Relaxed structures: Fm-3m LiBr(100) on Fd-3m MgIn2S4(100)

4 cells of LiBr(100) on 1 of MgIn2S4(100), with [01-1] along [011]; the film is strained by −1.1% and −1.1% in the plane and +1.0% along its normal. The learned potential PET-MAD placed the film on the substrate, for up to three pairs of terminations. DFT then relaxed up to 6 Å on each side of the interface, with the rest of the substrate held and the rest of the film rigid, and the same atoms of each slab alone.

The interface (28 Br, 14 In, 28 Li, 7 Mg and 28 S atoms), relaxed in r2SCAN+rVV10:
105
Lattice="7.6116 0 0 0 7.6116 0 0 0 51.84" pbc="T T F"
S 5.643 0.516 6.594
S 2.024 3.241 7.042
In 3.841 1.773 7.366
Mg 6.57 0.063 8.732
In 1.961 3.844 9.483
S 3.935 5.583 9.484
S 7.596 5.63 9.738
S 7.507 2.088 9.846
S 3.897 1.944 9.9
In 5.653 3.881 10.098
Mg 3.842 7.392 11.14
S 1.859 3.844 12.228
In 0.074 1.936 12.429
In 0.106 5.737 12.422
S 1.84 0.024 12.51
S 5.882 7.595 12.504
S 5.902 3.853 12.574
Mg 3.806 3.806 13.78
In 1.903 0 15.126
In 5.709 0 15.126
S 0 1.8 15.053
S 0 5.811 15.053
S 3.806 1.8 15.199
S 3.806 5.811 15.199
Mg 0 3.806 16.472
S 2.006 0 17.744
S 5.606 0 17.744
In 3.806 1.903 17.817
In 3.806 5.709 17.817
S 2.006 3.806 17.89
S 5.606 3.806 17.89
Mg 0 0 19.163
S 3.816 2.055 20.45
S 7.584 2.085 20.379
S 3.793 5.631 20.429
In 1.88 3.871 20.521
In 5.694 3.89 20.528
S 7.588 5.667 20.693
Mg 3.955 0.006 21.816
In 7.566 1.851 22.867
S 1.727 3.743 23.102
S 1.863 0.113 23.163
S 5.807 3.793 23.178
S 5.816 0.142 23.402
In 7.559 5.814 23.407
Mg 3.757 2.717 24.055
In 1.996 0.001 25.828
S 0.442 5.835 25.866
S 3.519 1.74 26.177
Li 7.457 5.613 28.569
Li 3.726 1.903 28.697
Br 5.606 3.754 28.655
Br 5.614 7.528 28.734
Br 1.769 3.757 28.798
Br 1.787 7.525 28.756
Li 7.431 1.901 29.012
Li 3.755 5.572 29.029
Li 5.608 7.539 31.428
Br 3.698 1.837 31.493
Li 1.78 3.755 31.452
Li 5.61 3.752 31.495
Br 7.499 5.651 31.524
Br 7.5 1.834 31.551
Br 3.697 5.649 31.559
Li 1.787 7.544 31.625
Li 3.694 1.84 34.274
Li 7.5 1.84 34.274
Br 1.791 3.743 34.274
Br 5.597 3.743 34.274
Li 3.694 5.645 34.274
Li 7.5 5.645 34.274
Br 1.791 7.548 34.274
Br 5.597 7.548 34.274
Br 3.694 1.84 37.021
Br 7.5 1.84 37.021
Li 1.791 3.743 37.021
Li 5.597 3.743 37.021
Br 3.694 5.645 37.021
Br 7.5 5.645 37.021
Li 1.791 7.548 37.021
Li 5.597 7.548 37.021
Li 3.694 1.84 39.768
Li 7.5 1.84 39.768
Br 1.791 3.743 39.768
Br 5.597 3.743 39.768
Li 3.694 5.645 39.768
Li 7.5 5.645 39.768
Br 1.791 7.548 39.768
Br 5.597 7.548 39.768
Br 3.697 1.837 42.469
Br 7.503 1.837 42.469
Br 3.697 5.642 42.469
Br 7.503 5.642 42.469
Li 1.803 3.749 42.556
Li 5.609 3.749 42.556
Li 1.803 7.554 42.556
Li 5.609 7.554 42.556
Li 3.694 1.84 45.039
Li 7.5 1.84 45.039
Li 3.694 5.646 45.039
Li 7.5 5.646 45.039
Br 1.791 3.738 45.283
Br 5.597 3.738 45.283
Br 1.791 7.544 45.283
Br 5.597 7.544 45.283

The strained slab of Fm-3m LiBr(100) alone (28 Br and 28 Li atoms), relaxed in r2SCAN+rVV10:
56
Lattice="7.6116 0 0 0 7.6116 0 0 0 30.24" pbc="T T F"
Br 1.789 3.739 6.853
Br 5.592 3.737 6.853
Br 1.79 7.544 6.858
Br 5.596 7.544 6.853
Li 3.689 1.839 7.108
Li 7.491 1.843 7.094
Li 3.691 5.642 7.105
Li 7.495 5.648 7.105
Li 1.789 3.74 9.563
Li 5.593 3.735 9.573
Li 5.598 7.544 9.566
Li 1.785 7.555 9.576
Br 3.691 1.835 9.673
Br 7.493 1.843 9.675
Br 3.693 5.64 9.675
Br 7.498 5.647 9.675
Li 3.691 1.841 12.378
Li 7.497 1.841 12.378
Br 1.788 3.743 12.378
Br 5.594 3.743 12.378
Li 3.691 5.646 12.378
Li 7.497 5.646 12.378
Br 1.788 7.549 12.378
Br 5.594 7.549 12.378
Br 3.691 1.841 15.125
Br 7.497 1.841 15.125
Li 1.788 3.743 15.125
Li 5.594 3.743 15.125
Br 3.691 5.646 15.125
Br 7.497 5.646 15.125
Li 1.788 7.549 15.125
Li 5.594 7.549 15.125
Li 3.691 1.841 17.872
Li 7.497 1.841 17.872
Br 1.788 3.743 17.872
Br 5.594 3.743 17.872
Li 3.691 5.646 17.872
Li 7.497 5.646 17.872
Br 1.788 7.549 17.872
Br 5.594 7.549 17.872
Br 3.695 1.837 20.573
Br 7.501 1.837 20.573
Br 3.695 5.643 20.573
Br 7.501 5.643 20.573
Li 1.8 3.75 20.66
Li 5.606 3.75 20.66
Li 1.8 7.555 20.66
Li 5.606 7.555 20.66
Li 3.691 1.841 23.144
Li 7.497 1.841 23.144
Li 3.691 5.647 23.144
Li 7.497 5.647 23.144
Br 1.788 3.739 23.387
Br 5.594 3.739 23.387
Br 1.788 7.545 23.387
Br 5.594 7.545 23.387
